Relaxed surfaces of RbY3C5N10 (P21/m)

Miller indices refer to the conventional cell with roughly a = 26.0 Å, b = 3.9 Å, c = 5.3 Å, beta = 88.5°. A slab's termination, or an adsorbate's site, needn't be the most stable one. Unless it was free, the lattice is the bulk crystal's, which may come from another functional.

A (100) slab (10 C, 20 N, 2 Rb and 6 Y atoms), relaxed in r2SCAN:
38
Lattice="3.8326 0 0 0 5.2383 0 0 0 40.0088" pbc="T T F"
Rb 2.874 4.321 8.005
N 0.958 0.748 9.162
C 0.958 1.949 9.422
N 0.958 3.146 9.674
Y 0.958 4.792 11.316
N 2.874 1.056 11.596
C 2.874 2.245 11.82
N 2.874 3.457 12.092
N 0.958 5.045 13.795
C 0.958 1.023 14.052
N 0.958 2.213 14.259
Y 2.874 3.705 14.569
N 2.874 0.038 16.311
C 2.874 1.251 16.473
N 2.874 2.463 16.636
Y 2.874 4.034 18.377
N 0.958 0.288 18.691
C 0.958 1.479 18.894
N 0.958 2.695 19.148
N 2.874 4.275 20.861
C 2.874 0.253 21.114
N 2.874 1.444 21.318
Y 0.958 2.937 21.632
N 0.958 4.508 23.373
C 0.958 0.482 23.535
N 0.958 1.694 23.698
Y 0.958 3.266 25.439
N 2.874 4.758 25.75
C 2.874 0.71 25.957
N 2.874 1.926 26.214
N 0.958 3.514 27.917
C 0.958 4.726 28.189
N 0.958 0.676 28.412
Y 2.874 2.179 28.693
N 2.874 3.825 30.335
C 2.874 5.022 30.587
N 2.874 0.984 30.847
Rb 0.958 2.65 32.004

A (31-1) slab (40 C, 80 N, 8 Rb and 24 Y atoms), relaxed in r2SCAN with the first 76 atoms held:
152
Lattice="6.4906 0 0 0.4005 27.6279 0 0 0 30.0415" pbc="T T F"
C 4.342 18.894 12.174
C 2.224 21.271 12.155
Y 1.371 5.859 12.251
N 0.677 11.118 12.253
Y 1.04 18.405 12.316
N 6.789 23.726 12.257
Rb 5.07 13.007 12.435
N 5.648 6.849 12.682
N 3.508 9.188 12.661
N 5.321 19.399 12.749
N 3.184 21.713 12.739
C 1.646 11.57 12.841
C 1.276 24.132 12.869
N 3.318 1.241 12.985
N 5.859 26.552 12.998
Y 1.106 2.229 13.418
N 2.616 12.059 13.414
N 2.254 24.538 13.48
C 4.299 1.732 13.566
C 6.82 26.992 13.583
N 2.374 4.186 13.669
N 2.012 16.665 13.735
Y 3.522 26.495 13.731
N 5.26 2.172 14.151
N 1.31 27.483 14.165
C 3.352 4.592 14.28
C 2.982 17.154 14.308
N 1.444 7.011 14.41
N 5.798 9.325 14.4
N 1.12 19.536 14.488
N 5.471 21.875 14.467
Rb 6.049 15.717 14.714
Y 3.588 10.319 14.834
N 4.33 4.998 14.892
N 3.951 17.606 14.896
Y 3.257 22.865 14.899
C 2.404 7.453 14.994
C 0.286 9.83 14.975
C 6.451 22.367 15.048
Y 5.599 6.955 15.143
N 4.904 12.214 15.145
C 2.079 19.99 15.067
N 4.526 24.822 15.15
Y 5.268 19.501 15.208
Rb 2.807 14.103 15.328
N 3.385 7.946 15.575
N 1.245 10.284 15.553
N 3.058 20.496 15.641
N 0.921 22.809 15.632
C 5.874 12.666 15.733
C 5.504 25.228 15.761
N 3.195 0.021 15.89
N 1.055 2.337 15.877
Y 5.333 3.325 16.311
N 0.353 13.155 16.307
N 6.482 25.634 16.372
C 4.156 0.46 16.475
C 2.036 2.828 16.458
N 0.111 5.282 16.561
N 6.239 17.762 16.627
Y 1.259 27.591 16.623
N 2.997 3.268 17.043
N 5.137 0.952 17.057
C 1.089 5.688 17.173
C 0.719 18.25 17.201
N 5.671 8.107 17.302
N 3.535 10.421 17.293
N 5.348 20.632 17.381
N 3.207 22.971 17.359
Rb 3.786 16.813 17.606
Y 1.325 11.416 17.726
N 2.067 6.094 17.784
N 1.688 18.702 17.788
Y 0.994 23.961 17.791
C 0.141 8.549 17.886
C 4.513 10.926 17.867
Rb 5.215 14.734 7.435
N 1.309 13.888 8.13
C 1.95 14.913 8.067
N 2.628 15.966 8.073
N 5.717 17.408 8.677
N 3.584 19.745 8.754
C 4.612 20.283 9.149
C 6.685 17.831 9.24
Y 1.474 20.614 9.339
Y 3.487 17.415 9.422
N 2.6 22.545 9.447
N 5.64 20.793 9.588
N 1.199 18.305 9.836
C 3.568 23.061 9.949
N 5.564 0.137 10.202
N 1.523 25.594 10.252
N 4.582 23.53 10.496
C 0.108 0.678 10.593
Y 3.487 1.09 10.721
C 2.535 25.974 10.75
N 4.674 2.988 10.836
N 4.283 15.546 10.773
Y 5.801 25.43 10.915
N 1.136 1.189 11.027
Rb 1.684 14.41 10.965
N 3.601 26.418 11.276
C 5.648 3.482 11.351
C 5.249 16.04 11.354
N 3.586 6.048 11.611
N 1.517 8.21 11.608
N 3.358 18.467 11.627
N 1.221 20.776 11.617
N 0.174 3.936 11.906
N 6.228 16.502 11.933
Y 5.503 21.806 11.913
C 4.59 6.417 12.133
C 2.521 8.722 12.106
Y 5.969 9.135 12.186
Y 2.886 20.685 17.855
C 6.335 21.098 17.935
C 4.266 23.403 17.908
Y 3.353 8.014 18.129
N 2.628 13.318 18.108
N 2.191 25.885 18.135
N 1.144 9.044 18.425
N 5.498 11.353 18.414
N 0.848 21.61 18.434
N 5.27 23.772 18.431
C 3.607 13.78 18.688
C 3.208 26.339 18.69
N 5.255 3.402 18.766
N 0.829 1.004 19.014
Y 3.055 4.39 19.126
Rb 0.681 15.41 19.076
N 4.182 26.832 19.205
Y 4.968 1.102 19.321
C 6.321 3.846 19.292
N 4.572 14.274 19.269
C 1.857 1.514 19.448
N 4.274 6.29 19.545
N 2.891 2.056 19.839
N 0.842 4.226 19.789
C 5.287 6.759 20.092
N 1.166 11.515 20.205
N 3.215 9.027 20.454
N 6.255 7.275 20.595
Y 5.369 12.405 20.62
Y 0.891 9.206 20.703
C 2.171 11.989 20.801
C 4.243 9.537 20.893
N 5.271 10.075 21.287
N 3.139 12.412 21.365
N 1.056 15.932 21.911
N 6.228 13.855 21.968
C 0.415 14.908 21.974
Rb 3.64 15.086 22.607

A (211) slab (40 C, 80 N, 8 Rb and 24 Y atoms), relaxed in r2SCAN with the first 62 atoms held:
152
Lattice="6.4906 0 0 -1.2653 26.4507 0 0 0 28.5816" pbc="T T F"
Y 1.558 22.635 11.992
C 5.874 8.634 12.15
C 4.855 23.132 12.14
N 3.535 5.902 12.228
N 2.561 20.459 12.265
Y 1.04 15.308 12.426
N 1.122 4.105 12.457
C 5.316 1.341 12.561
Rb 2.807 10.06 12.596
C 4.342 15.795 12.575
N 2.012 13.076 12.663
N 1.754 25.031 12.665
N 0.353 8.73 12.897
N -0.654 23.226 12.896
C 4.513 6.011 12.985
Rb -0.442 11.746 12.964
C 3.539 20.464 12.999
Y 1.325 6.498 13.135
N 1.243 17.701 13.103
N 6.294 1.347 13.295
N 5.321 15.904 13.332
C 2.982 13.171 13.411
C 2.735 25.124 13.42
Y -0.458 25.621 13.568
N 5.472 6.075 13.718
N 4.517 20.47 13.733
C 2.224 17.796 13.859
N 3.408 3.296 13.992
Y 5.52 18.294 14.006
N 3.951 13.228 14.15
N 3.696 25.172 14.151
N 2.641 7.914 14.432
N 1.631 22.42 14.431
Y 1.073 2.848 14.575
N 3.184 17.846 14.589
C 4.369 3.346 14.723
N 2.075 0.672 14.848
N 1.12 15.067 14.864
Y -0.705 21.971 15.013
N 1.271 5.238 15.249
C 3.611 7.971 15.171
C 2.592 22.469 15.161
N 0.298 19.795 15.287
Y 5.268 14.644 15.447
N 5.349 3.441 15.478
C 3.053 0.677 15.582
Rb 0.543 9.396 15.617
C 2.079 15.131 15.596
N -0.251 12.412 15.684
N -0.509 24.367 15.686
N 4.581 8.066 15.918
N 3.573 22.562 15.917
C 2.25 5.347 16.006
Rb 3.786 11.082 15.985
C 1.276 19.801 16.02
N 5.471 17.037 16.124
Y 5.552 5.834 16.156
N 4.031 0.683 16.316
C 0.719 12.508 16.432
N 3.058 15.24 16.353
C 0.472 24.46 16.441
Y 3.769 24.958 16.59
N 1.417 4.676 7.975
N -0.431 24.009 8.433
Rb 5.997 9.381 8.49
C 2.45 4.67 8.574
N 3.207 8.567 8.61
Y 5.789 4.216 8.773
N 5.626 16.779 8.775
N 0.112 2.118 8.861
C 0.601 23.951 9.034
N 3.53 4.693 9.232
C 2.551 9.455 9.19
Y 3.957 23.448 9.191
N 5.892 6.491 9.283
N 4.894 21.389 9.256
C 0.176 16.694 9.36
C 1.153 2.012 9.459
Rb 1.721 12.925 9.452
N 4.262 14.107 9.459
Y 3.544 16.279 9.629
N 1.681 23.944 9.691
N 1.891 10.292 9.776
C -0.578 21.239 9.882
N 3.952 25.676 9.857
C 0.392 6.659 10
N 1.264 16.652 9.997
N 2.229 1.916 10.088
Y 3.725 7.027 10.12
C 5.204 14.084 10.249
N 3.477 18.493 10.27
N 0.478 21.098 10.541
C 4.983 25.822 10.507
Y 1.817 26.276 10.631
N 1.368 6.777 10.713
C 4.503 18.584 10.933
N -0.348 14.096 11.038
N 5.616 3.958 11.062
Y 1.312 18.979 11.059
N -0.489 25.869 11.176
N 4.926 8.578 11.372
Y 3.309 3.479 11.492
N 3.857 23.087 11.465
N 5.52 18.566 11.607
C 0.115 4.007 11.755
N 4.311 1.351 11.869
N 3.361 15.768 11.868
N 3.232 5.374 16.713
N 2.281 19.791 16.712
C -0.013 17.135 16.827
N 1.072 2.576 16.974
Y 3.284 17.663 17.09
N 1.47 24.506 17.117
N 1.666 12.564 17.209
N -0.674 21.724 17.405
Y 5.281 2.163 17.522
N 0.45 7.046 17.543
N 0.977 17.184 17.52
C 2.089 2.558 17.648
N 5.224 14.365 17.868
N 6.115 0.044 18.04
Y 3.51 21.317 17.951
C 0.344 21.771 18.075
N 3.116 2.649 18.312
C 1.388 7.058 18.333
Y 2.868 14.115 18.461
N 4.363 19.226 18.494
N 5.328 4.49 18.584
C -0.29 14.483 18.581
N 1.375 21.917 18.725
C -0.586 26.353 18.7
N 4.701 10.85 18.806
N 3.646 23.649 18.891
Y 3.048 4.863 18.952
N 2.331 7.035 19.123
Rb 4.871 8.217 19.13
C 5.44 19.13 19.123
C -0.075 4.448 19.222
N 0.7 14.651 19.299
N 3.062 16.449 19.35
N 0.433 26.204 19.325
C 4.042 11.687 19.391
Y 1.37 24.145 19.39
C 4.726 23.642 19.547
N -0.01 19.024 19.72
N 0.967 4.363 19.806
Y 0.803 16.926 19.809
N 3.385 12.575 19.971
C 4.142 16.472 20.008
Rb 0.596 11.761 20.092
N -0.732 23.584 20.149
N 5.176 16.466 20.606

A (21-1) slab (40 C, 80 N, 8 Rb and 24 Y atoms), relaxed in r2SCAN with the first 74 atoms held:
152
Lattice="6.4906 0 0 2.6636 26.6889 0 0 0 29.8942" pbc="T T F"
N 2.067 5.445 12.248
N 3.535 9.8 12.228
C 5.504 24.686 12.31
N 6.239 17.169 12.362
C 6.632 7.875 12.615
N 0.932 0.389 12.701
Y 3.336 7.364 12.709
Y 1.325 10.742 12.766
N 5.282 2.693 12.939
C 4.513 10.24 12.854
C 7.209 17.593 12.985
N 6.482 25.023 12.962
N 1.122 8.302 13.246
Rb 3.786 16.12 13.232
C 1.893 0.763 13.33
N 2.641 12.592 13.282
Y 5.086 0.252 13.423
N 5.348 19.942 13.422
Y 3.07 3.629 13.477
N 5.472 10.628 13.478
C 6.263 3.118 13.57
N 8.179 17.978 13.618
Rb 7.034 14.45 13.668
N 3.207 22.269 13.654
N 4.338 5.547 13.938
C 3.611 12.977 13.915
N 2.874 1.188 13.961
C 6.307 20.33 14.046
Y 3.005 19.828 14.134
N 0.733 3.492 14.199
Y 7.484 23.207 14.191
C 4.188 22.695 14.285
N 4.581 13.401 14.538
C 5.316 5.884 14.59
N 7.285 20.77 14.672
N 8.753 25.125 14.652
N 5.149 23.071 14.913
N 3.408 8.275 14.981
N 6.294 6.222 15.242
N 1.271 10.576 15.222
C 3.24 25.462 15.304
N 3.976 17.946 15.356
C 4.369 8.651 15.609
N 5.16 1.165 15.695
Y 1.073 8.14 15.703
C 2.25 11.016 15.848
Y 5.552 11.518 15.761
N 3.019 3.469 15.933
C 4.946 18.37 15.979
N 4.218 25.799 15.956
N 5.349 9.078 16.24
Rb 8.013 16.896 16.227
C 6.121 1.539 16.324
N 6.869 13.368 16.276
Y 2.823 1.029 16.417
N 3.085 20.718 16.416
Y 0.807 4.405 16.471
N 3.209 11.405 16.472
C 4 3.895 16.564
N 5.916 18.755 16.612
N 7.435 23.045 16.648
Rb 4.771 15.226 16.662
N 2.075 6.323 16.932
C 7.838 13.753 16.909
N 0.611 1.964 16.956
C 4.044 21.107 17.04
Y 7.232 20.605 17.128
N 4.961 4.268 17.193
Y 5.221 23.983 17.185
C 8.416 23.472 17.279
N 2.318 14.177 17.532
C 3.053 6.66 17.584
N 6.49 25.901 17.647
N 5.022 21.547 17.666
N 4.571 2.479 8.278
C 4.657 3.694 8.298
N 4.855 4.868 8.651
N 1.449 6.701 9.137
Rb 7.172 16.67 9.175
N 5.925 8.97 9.297
Y 5.721 6.553 9.731
C 2.45 7.039 9.68
C 6.966 9.51 9.659
N 4.586 17.843 9.653
N 5.794 26.317 9.786
Y 3.82 9.752 9.953
C 3.864 16.877 9.967
N 1.07 2.006 10.118
N 1.515 10.031 10.06
N 4.809 11.762 10.126
Rb 2.48 13.304 10.126
N 3.502 7.437 10.269
N 3.168 15.935 10.287
C 6.828 26.626 10.296
Y 5.372 2.866 10.428
N 7.662 19.249 10.419
Y 3.669 26.486 10.533
C 2.092 2.461 10.632
C 5.753 12.105 10.835
N 5.559 21.559 10.765
N 5.24 0.274 10.861
C 2.149 19.589 11.018
N 6.493 4.798 11.118
N 3.089 2.846 11.209
Y 5.452 19.144 11.176
C 6.604 22.055 11.17
Y 3.448 22.307 11.42
N 6.696 12.418 11.55
N 7.646 22.523 11.621
C 1.03 5.122 11.683
N 3.164 19.985 11.652
N 4.497 24.372 11.671
N 5.646 7.524 12.025
N 2.911 23.822 17.87
N 4.06 6.975 18.223
N 5.393 11.362 18.242
C 7.527 26.224 18.211
N 0.911 8.823 18.273
N 8.351 18.928 18.345
Y 5.109 9.039 18.474
N 2.804 1.811 18.685
C 1.953 9.291 18.724
Y 3.105 12.203 18.718
N 8.555 26.548 18.776
C 6.408 11.757 18.877
N 0.654 4.383 19.033
N 2.998 9.787 19.129
C 2.804 19.242 19.059
C 3.801 2.197 19.263
Y 4.888 4.86 19.361
Y 0.521 1.792 19.466
N 7.385 12.098 19.475
C 1.728 4.72 19.598
N 5.389 15.411 19.607
N 5.055 23.91 19.625
N 4.823 2.651 19.776
Rb 6.077 18.042 19.769
N 3.748 19.585 19.769
N 7.042 21.316 19.834
C 4.693 14.47 19.927
Y 4.737 21.594 19.941
N 2.763 5.029 20.108
N 3.971 13.503 20.242
C 8.082 21.836 20.235
C 6.107 24.307 20.214
Y 2.836 24.793 20.163
N 2.632 22.376 20.598
Rb 7.875 14.677 20.72
N 7.108 24.645 20.757
N 3.702 26.478 21.244
C 1.237 0.964 21.596
N 1.322 2.178 21.616

A (11-1) slab (40 C, 80 N, 8 Rb and 24 Y atoms), relaxed in r2SCAN with the first 70 atoms held:
152
Lattice="6.4906 0 0 -1.564 26.0851 0 0 0 29.8831" pbc="T T F"
N -0.276 16.126 12.354
N 3.383 18.099 12.385
N 4.517 23.2 12.511
N 1.631 25.271 12.488
N 4.33 4.261 12.618
N 1.444 6.331 12.594
N 2.616 11.473 12.743
N 1.243 20.384 12.883
N 1.055 1.447 12.988
C 4.342 18.414 13.05
N 5.798 8.589 13.098
Y 1.04 17.905 13.079
Y -0.705 25.052 13.19
C 2.592 25.57 13.156
Y 5.599 6.113 13.296
C 2.404 6.632 13.262
Y -0.971 21.254 13.523
Y 5.333 2.315 13.63
C 2.224 20.736 13.558
C 2.036 1.797 13.664
Y 3.588 9.463 13.741
N 5.321 18.779 13.722
C 0.286 8.954 13.77
N 3.573 25.92 13.832
N 3.385 6.983 13.937
N 2.012 15.894 14.077
N 3.184 21.037 14.226
N 0.298 23.107 14.202
N 2.997 2.096 14.332
N 0.111 4.168 14.309
N 1.245 9.268 14.435
N 4.904 11.241 14.465
C 2.982 16.244 14.745
Rb -0.442 14.752 14.821
C 1.276 23.367 14.888
C 1.089 4.428 14.995
C -0.617 11.551 15.139
Rb 2.807 13.043 15.062
N 3.951 16.554 15.418
N 1.12 18.527 15.448
N 2.254 23.627 15.574
N -0.632 25.698 15.551
N 2.067 4.688 15.681
N 5.671 6.758 15.658
N 0.353 11.9 15.806
N -1.02 20.811 15.946
N 5.282 1.875 16.052
Y 5.268 18.332 16.142
C 2.079 18.841 16.113
N 3.535 9.016 16.162
C 0.329 25.997 16.219
C 0.141 7.059 16.325
Y 3.522 25.48 16.253
Y 3.336 6.541 16.36
C -0.039 21.163 16.621
Y 3.257 21.681 16.587
C 6.263 2.225 16.727
Y 3.07 2.743 16.694
C 4.513 9.381 16.833
Y 1.325 9.89 16.804
N 3.058 19.206 16.785
N 2.874 0.263 16.895
N 1.122 7.411 17.001
N -0.251 16.322 17.14
N 0.921 21.464 17.289
N 4.526 23.534 17.265
N 0.733 2.524 17.395
N 4.338 4.595 17.372
N 5.472 9.696 17.498
N 2.641 11.669 17.529
Rb 5.384 15.419 7.563
N 0.393 1.893 8.366
N 2.672 16.367 8.392
C 0.458 3.105 8.5
N 1.312 14.315 8.54
C 1.98 15.322 8.454
N 0.605 4.27 8.889
N -0.773 17.765 9.291
N 3.834 24.862 9.496
N 3.725 5.976 9.67
C 0.199 18.028 9.934
N 3.606 20.017 9.928
Y 3.501 17.532 10.022
C 4.867 25.111 10.039
N 3.345 1.086 10.11
N 1.73 8.221 10.129
Y 1.512 5.729 10.219
C 4.728 6.247 10.244
Y 1.706 24.929 10.263
C 4.65 20.459 10.39
Y 1.157 1.902 10.511
C 2.777 8.718 10.528
N 1.213 18.341 10.617
N -0.549 25.383 10.639
C 4.366 1.484 10.669
Y 1.494 20.666 10.665
N 5.781 6.568 10.875
Y -0.362 8.904 10.878
N 4.309 15.469 10.949
N -0.799 20.871 10.894
N 3.823 9.196 10.966
Rb 4.671 12.44 10.964
N 2.516 22.729 11.158
N 5.363 1.808 11.284
N 2.296 3.773 11.355
N 0.615 10.913 11.418
Rb 1.673 14.277 11.391
C 5.256 15.81 11.657
C 3.52 22.968 11.829
C 3.308 4.018 11.985
C 1.613 11.186 12.085
C 0.752 16.609 17.798
C -0.943 23.777 17.898
C 5.335 4.826 18.054
C 3.599 11.985 18.226
Rb 0.692 13.518 18.492
N 1.75 16.882 18.465
N 0.069 24.022 18.528
N 3.493 25.987 18.599
N -0.152 5.066 18.725
N 4.546 12.326 18.935
Rb 4.184 15.354 18.919
N 5.033 18.599 18.917
N 3.164 6.924 18.989
Y 2.727 18.891 19.005
N 3.075 21.226 19.008
C 6.053 0.226 19.214
N 2.914 2.412 19.244
Y 0.871 7.129 19.218
N 1.152 9.454 19.266
C -0.412 19.077 19.355
Y 1.208 25.893 19.372
C 4.206 7.336 19.493
Y 0.659 2.866 19.62
C 4.127 21.547 19.639
Y 0.853 22.065 19.664
N 0.583 0.624 19.773
C 3.988 2.684 19.844
N 0.635 19.574 19.754
C 2.166 9.767 19.949
Y 5.354 10.263 19.861
N 5.25 7.778 19.955
N 5.131 21.819 20.214
N 5.022 2.933 20.387
N 3.138 10.03 20.592
N 1.76 23.525 20.994
N 1.053 13.48 21.343
C 0.385 12.473 21.429
C 1.907 24.69 21.383
N -0.307 11.428 21.491
N 1.972 25.901 21.517
Rb 3.472 12.376 22.32
